Relaxed crystal structures

BeSc2SiO6 (P21/c), relaxed in r2SCAN:
{"group": "P2_1/n", "cell": {"a": 4.837, "b": 5.128, "c": 6.909, "beta": 90.27}, "sites": [["Sc", "4e", 0.9811, 0.0745, 0.2507], ["Si", "2c", 0, 0.5, 0], ["Be", "2b", 0.5, 0, 0], ["O", "4e", 0.1039, 0.469, 0.2467], ["O", "4e", 0.702, 0.3126, 0.0518], ["O", "4e", 0.6866, 0.2966, 0.446]]}

ScBO3 (P21), relaxed in r2SCAN:
{"group": "P2_1", "cell": {"a": 5.506, "b": 4.016, "c": 4.456, "beta": 109.56}, "sites": [["Sc", "2a", 0.256, 0.968, 0.5391], ["B", "2a", 0.8517, -0.0082, 0.0038], ["O", "2a", 0.8363, -0.0648, 0.3199], ["O", "2a", 0.6308, 0.8828, 0.7451], ["O", "2a", 0.1112, -0.1471, 0.0139]]}

ScAlO3 (Cmcm), relaxed in r2SCAN:
{"group": "Cmcm", "cell": {"a": 2.866, "b": 9.279, "c": 6.832}, "sites": [["Sc", "4c", 0, 0.2571, 0.25], ["Al", "4a", 0, 0, 0], ["O", "4c", 0, 0.9195, 0.25], ["O", "8f", 0, 0.6346, 0.4403]]}

ScAlO3 (Pnma), relaxed in r2SCAN:
{"group": "Pnma", "cell": {"a": 6.737, "b": 2.91, "c": 9.769}, "sites": [["Sc", "4c", 0.5296, 0.75, 0.1804], ["Al", "4c", 0.171, 0.25, 0.0356], ["O", "4c", 0.3166, 0.25, 0.1944], ["O", "4c", 0.3328, 0.75, 0.9585], ["O", "4c", 1.0168, 0.75, 0.1051]]}

ScSiO2N (Pna21), relaxed in r2SCAN:
{"group": "Pna2_1", "cell": {"a": 5.402, "b": 4.958, "c": 6.951}, "sites": [["Sc", "4a", 0.0844, 0.9828, 0.25], ["Si", "4a", 0.5315, -0.0345, 0.0105], ["O", "4a", 0.4724, 0.1091, 0.2491], ["N", "4a", 0.3095, 0.7091, 0.0543], ["O", "4a", 0.6403, 0.2749, 0.9499]]}
